Relaxed structures: Ama2 Sr2GeSe4(100) on C2/m As2Te3(001)

4 cells of Sr2GeSe4(100) on 5 of As2Te3(001), with [011] along [1-50]; the film is strained by −1.5% and −4.8% in the plane and +2.7% along its normal. The learned potential PET-MAD placed the film on the substrate, for up to three pairs of terminations. DFT then relaxed up to 6 Å on each side of the interface, with the rest of the substrate held and the rest of the film rigid, and the same atoms of each slab alone.

The interface (60 As, 16 Ge, 64 Se, 32 Sr and 90 Te atoms), relaxed in r2SCAN+rVV10:
262
Lattice="-10.0541 -7.3267 0 10.0541 -7.3267 0 0 0 64" pbc="T T F"
As -6.018 -7.676 6.751
As -1.996 -7.676 6.751
As 2.025 -7.676 6.751
As 6.047 -7.676 6.751
As 0.014 -0.349 6.751
Te 0.003 -12.551 7.598
Te -6.029 -5.224 7.598
Te -2.008 -5.224 7.598
Te 2.014 -5.224 7.598
Te 6.036 -5.224 7.598
Te -8.029 -8.746 8.188
Te -4.008 -8.746 8.188
Te 0.014 -8.746 8.188
Te 4.036 -8.746 8.188
Te 8.057 -8.746 8.188
As -8.047 -6.027 9.567
As -4.025 -6.027 9.567
As -0.003 -6.027 9.567
As 4.018 -6.027 9.567
As 8.04 -6.027 9.567
Te -2.01 -10.848 10.664
Te 2.012 -10.848 10.664
Te -4.021 -3.521 10.664
Te 0.001 -3.521 10.664
Te 4.022 -3.521 10.664
Te -0.002 -14.357 11.32
Te -6.034 -7.03 11.32
Te -2.012 -7.03 11.32
Te 2.009 -7.03 11.32
Te 6.031 -7.03 11.32
As 0 -11.829 12.416
As -6.032 -4.503 12.416
As -2.011 -4.503 12.416
As 2.011 -4.503 12.416
As 6.032 -4.503 12.416
Te -4.022 -9.211 13.876
Te 0 -9.211 13.876
Te 4.022 -9.211 13.876
Te -2.011 -1.884 13.876
Te 2.011 -1.884 13.876
Te -2.011 -12.734 14.347
Te 2.011 -12.734 14.347
Te -4.022 -5.407 14.347
Te 0 -5.407 14.347
Te 4.022 -5.407 14.347
As -2.011 -10.3 15.374
As 2.011 -10.3 15.374
As -4.022 -2.974 15.374
As 0 -2.974 15.374
As 4.022 -2.974 15.374
As 0 -14.109 16.628
As -6.032 -6.782 16.628
As -2.011 -6.782 16.628
As 2.011 -6.782 16.628
As 6.032 -6.782 16.628
Te -4.022 -11.675 17.654
Te 0 -11.675 17.654
Te 4.022 -11.675 17.654
Te -2.011 -4.349 17.654
Te 2.011 -4.349 17.654
Te -8.043 -7.872 18.126
Te -4.022 -7.872 18.126
Te 0 -7.872 18.126
Te 4.022 -7.872 18.126
Te 8.043 -7.872 18.126
As -2.011 -12.58 19.585
As 2.011 -12.58 19.585
As -4.022 -5.253 19.585
As 0 -5.253 19.585
As 4.022 -5.253 19.585
Te -6.032 -10.048 20.671
Te -2.011 -10.048 20.671
Te 2.011 -10.048 20.671
Te 6.032 -10.048 20.671
Te 0 -2.721 20.671
Te 0 -13.552 21.32
Te -6.032 -6.225 21.32
Te -2.011 -6.225 21.32
Te 2.011 -6.225 21.32
Te 6.032 -6.225 21.32
As -4.022 -11.02 22.406
As 0 -11.02 22.406
As 4.022 -11.02 22.406
As -2.011 -3.693 22.406
As 2.011 -3.693 22.406
Te -8.043 -8.401 23.866
Te -4.022 -8.401 23.866
Te 0 -8.401 23.866
Te 4.022 -8.401 23.866
Te 8.043 -8.401 23.866
Te -2.011 -11.924 24.337
Te 2.011 -11.924 24.337
Te -4.022 -4.597 24.337
Te 0 -4.597 24.337
Te 4.022 -4.597 24.337
As -6.033 -9.491 25.363
As -2.011 -9.491 25.363
As 2.011 -9.491 25.363
As 6.032 -9.491 25.363
As 0 -2.164 25.363
As 0 -13.299 26.617
As -6.032 -5.972 26.617
As -2.011 -5.972 26.617
As 2.011 -5.972 26.617
As 6.032 -5.972 26.617
Te -4.022 -10.866 27.644
Te 0 -10.866 27.644
Te 4.022 -10.866 27.644
Te -2.011 -3.539 27.644
Te 2.011 -3.539 27.644
Te -8.043 -7.062 28.115
Te -4.022 -7.062 28.115
Te 0 -7.062 28.115
Te 4.022 -7.062 28.115
Te 8.043 -7.062 28.115
As -2.011 -11.77 29.575
As 2.011 -11.77 29.575
As -4.022 -4.444 29.575
As 0 -4.443 29.575
As 4.022 -4.444 29.575
Te -6.04 -9.231 30.648
Te -2 -9.252 30.661
Te 2.036 -9.277 30.674
Te -0.02 -1.936 30.697
Te 6 -9.263 30.769
Te -0.013 -12.776 31.304
Te -6.027 -5.462 31.27
Te 2.014 -5.45 31.274
Te 6.026 -5.437 31.312
Te -2.021 -5.404 31.352
As -4.109 -10.251 32.37
As 0.011 -10.309 32.386
As 2.091 -2.948 32.364
As 4.038 -10.218 32.458
As -2.045 -2.968 32.457
Te -8.028 -7.683 33.913
Te -4.057 -7.659 33.949
Te 3.939 -7.699 33.892
Te -0.022 -7.619 33.851
Te -2.056 -11.171 34.2
Te 0.077 -3.843 34.239
Te 4.047 -3.846 34.329
Te 1.944 -11.216 34.386
Te 8.082 -7.653 34.361
Te -4.023 -3.911 34.414
As 1.968 -8.776 35.288
As -6.031 -8.789 35.401
As -2.072 -8.822 35.371
As 0.151 -1.536 35.448
As 6.082 -8.977 35.708
Sr -0.428 -12.59 36.713
Sr -0.55 -5.705 36.758
Se 2.415 -6.096 37.245
Se -2.42 -2.847 37.407
Se -2.838 -10.52 37.535
Se -7.784 -6.537 37.469
Se 5.139 -7.705 38.84
Se -4.702 -7.589 38.885
Sr 1.938 -8.501 39.055
Se 3.646 -3.002 39.103
Se 0.36 -11.064 39.159
Se 4.019 -10.793 39.188
Se 8.666 -6.794 39.229
Ge 2.222 -4.854 39.222
Se 0.026 -3.948 39.2
Ge 2.327 -12.396 39.296
Ge -2.79 -8.88 39.256
Ge 7.225 -8.661 39.266
Se -1.021 -7.299 39.282
Sr -3.469 -4.983 39.61
Sr 1.179 -1.181 39.555
Sr 5.907 -4.958 39.757
Se 2.558 -6.203 41.185
Se -2.779 -9.999 41.344
Se -7.74 -6.279 41.349
Se -2.599 -2.525 41.301
Sr -5.572 -8.67 41.715
Sr -0.534 -12.37 41.776
Sr 4.543 -8.861 41.793
Sr -0.379 -5.31 41.876
Se 1.65 -9.984 42.497
Se -3.377 -6.321 42.497
Se 6.677 -6.321 42.497
Se 1.65 -2.657 42.497
Se 0.195 -14.267 44.482
Sr 2.586 -12.189 44.489
Se -1.192 -11.227 44.483
Se -4.832 -10.603 44.482
Se 5.222 -10.603 44.482
Ge 1.758 -8.694 44.483
Sr -2.441 -8.526 44.489
Sr 7.613 -8.526 44.489
Se -6.219 -7.563 44.483
Se 3.835 -7.563 44.483
Se 0.195 -6.94 44.482
Ge -3.269 -5.03 44.483
Ge 6.785 -5.03 44.483
Sr 2.586 -4.862 44.489
Se -1.192 -3.9 44.483
Ge 1.758 -1.367 44.483
Se 1.648 -9.979 46.474
Se -3.379 -6.315 46.474
Se 6.675 -6.315 46.474
Se 1.648 -2.652 46.474
Sr -0.495 -12.548 47.126
Sr -5.522 -8.885 47.126
Sr 4.532 -8.885 47.126
Sr -0.495 -5.221 47.126
Se -2.656 -9.979 47.782
Se -7.683 -6.316 47.782
Se 2.371 -6.316 47.782
Se -2.656 -2.653 47.782
Ge 2.279 -12.341 49.768
Se 0.205 -11.203 49.767
Se 3.871 -10.619 49.767
Ge -2.748 -8.678 49.768
Ge 7.306 -8.678 49.768
Sr 1.486 -8.528 49.765
Se -4.822 -7.54 49.767
Se 5.232 -7.54 49.767
Se -1.156 -6.955 49.767
Se 8.898 -6.955 49.767
Ge 2.279 -5.015 49.768
Sr -3.541 -4.864 49.765
Sr 6.513 -4.864 49.765
Se 0.205 -3.877 49.767
Se 3.871 -3.292 49.767
Sr 1.486 -1.201 49.765
Se -2.657 -9.981 51.754
Se -7.684 -6.317 51.754
Se 2.37 -6.317 51.754
Se -2.657 -2.654 51.754
Sr -5.537 -8.889 52.393
Sr 4.517 -8.889 52.393
Sr -0.51 -12.462 52.47
Sr -0.51 -5.136 52.47
Se 1.606 -9.912 52.989
Se -3.342 -6.278 52.993
Se 6.712 -6.278 52.993
Se 1.606 -2.585 52.989
Sr -2.225 -8.643 54.603
Sr 7.829 -8.643 54.603
Sr 2.405 -12.114 54.925
Se -6.241 -7.422 54.922
Se 3.813 -7.422 54.922
Sr 2.405 -4.788 54.925
Se -4.782 -10.768 55.045
Se 5.272 -10.767 55.045
Ge 1.761 -8.613 54.989
Ge 1.761 -1.287 54.989
Se 0.195 -14.243 55.103
Se 0.195 -6.916 55.103
Ge -3.166 -5.191 55.111
Ge 6.888 -5.191 55.111
Se -1.161 -11.327 55.325
Se -1.161 -4 55.325
Se -3.266 -6.716 56.912
Se 6.788 -6.716 56.912
Se 1.817 -9.901 56.976
Se 1.817 -2.575 56.976
Sr -5.397 -8.874 57.258
Sr 4.657 -8.874 57.258

The strained slab of Ama2 Sr2GeSe4(100) alone (16 Ge, 64 Se and 32 Sr atoms), relaxed in r2SCAN+rVV10:
112
Lattice="-10.0541 -7.3267 0 10.0541 -7.3267 0 0 0 33.6" pbc="T T F"
Sr -0.615 -12.521 6.65
Sr -0.615 -5.193 6.654
Se -7.847 -6.214 6.932
Se 2.203 -6.229 6.941
Se -2.746 -10.364 7.014
Se -2.75 -3.043 7.016
Se -4.872 -7.653 8.593
Se 5.19 -7.652 8.595
Se 3.833 -10.566 8.81
Ge -2.863 -8.837 8.822
Ge 7.197 -8.84 8.822
Se 3.843 -3.253 8.812
Ge 2.258 -12.264 8.932
Se -1.239 -7.083 8.891
Se 8.828 -7.092 8.886
Ge 2.261 -4.944 8.934
Se 0.203 -11.072 9.003
Sr -8.404 -8.435 8.959
Sr 1.626 -8.436 8.979
Se 0.213 -3.739 8.999
Sr -3.797 -4.966 9.306
Sr 6.275 -4.968 9.304
Se -2.687 -9.935 10.936
Se -7.638 -6.249 10.928
Se 2.411 -6.25 10.935
Se -2.687 -2.611 10.936
Sr -0.49 -12.548 11.53
Sr -5.524 -8.793 11.452
Sr 4.531 -8.788 11.45
Sr -0.495 -5.21 11.527
Se 1.636 -9.968 12.172
Se -3.391 -6.305 12.172
Se 6.663 -6.305 12.172
Se 1.636 -2.642 12.172
Se 0.181 -14.251 14.157
Sr 2.572 -12.173 14.164
Se -1.206 -11.211 14.158
Se -4.846 -10.588 14.157
Se 5.208 -10.588 14.157
Ge 1.744 -8.678 14.158
Sr -2.455 -8.51 14.164
Sr 7.599 -8.51 14.164
Se -6.233 -7.548 14.158
Se 3.821 -7.548 14.158
Se 0.181 -6.924 14.157
Ge -3.283 -5.015 14.158
Ge 6.771 -5.015 14.158
Sr 2.572 -4.847 14.164
Se -1.206 -3.885 14.158
Ge 1.744 -1.352 14.158
Se 1.634 -9.963 16.149
Se -3.393 -6.3 16.149
Se 6.661 -6.3 16.149
Se 1.634 -2.636 16.149
Sr -0.509 -12.532 16.801
Sr -5.536 -8.869 16.801
Sr 4.518 -8.869 16.801
Sr -0.509 -5.206 16.801
Se -2.67 -9.964 17.457
Se -7.697 -6.301 17.457
Se 2.357 -6.3 17.457
Se -2.67 -2.637 17.457
Ge 2.265 -12.326 19.443
Se 0.191 -11.188 19.442
Se 3.857 -10.603 19.442
Ge -2.762 -8.662 19.443
Ge 7.292 -8.662 19.443
Sr 1.472 -8.512 19.44
Se -4.836 -7.524 19.442
Se 5.218 -7.524 19.442
Se -1.17 -6.94 19.442
Se 8.884 -6.94 19.442
Ge 2.265 -4.999 19.443
Sr -3.555 -4.849 19.44
Sr 6.499 -4.849 19.44
Se 0.191 -3.861 19.442
Se 3.857 -3.276 19.442
Sr 1.472 -1.185 19.44
Se -2.671 -9.965 21.429
Se -7.698 -6.302 21.429
Se 2.356 -6.302 21.429
Se -2.671 -2.639 21.429
Sr -0.524 -12.447 22.145
Sr -5.551 -8.874 22.068
Sr 4.503 -8.874 22.068
Sr -0.524 -5.12 22.145
Se 1.592 -9.896 22.664
Se -3.356 -6.262 22.668
Se 6.698 -6.262 22.668
Se 1.592 -2.57 22.664
Sr -2.239 -8.628 24.278
Sr 7.815 -8.628 24.278
Sr 2.391 -12.099 24.6
Se -6.255 -7.406 24.597
Se 3.799 -7.406 24.597
Sr 2.391 -4.772 24.6
Se -4.796 -10.752 24.72
Se 5.258 -10.752 24.72
Ge -8.307 -8.598 24.665
Ge 1.747 -8.598 24.665
Se 0.181 -14.227 24.779
Se 0.181 -6.901 24.779
Ge -3.18 -5.175 24.785
Ge 6.874 -5.175 24.785
Se -1.175 -11.312 25
Se -1.175 -3.985 25
Se -3.28 -6.7 26.587
Se 6.774 -6.7 26.587
Se 1.803 -9.886 26.651
Se 1.803 -2.559 26.651
Sr -5.411 -8.859 26.933
Sr 4.643 -8.859 26.933
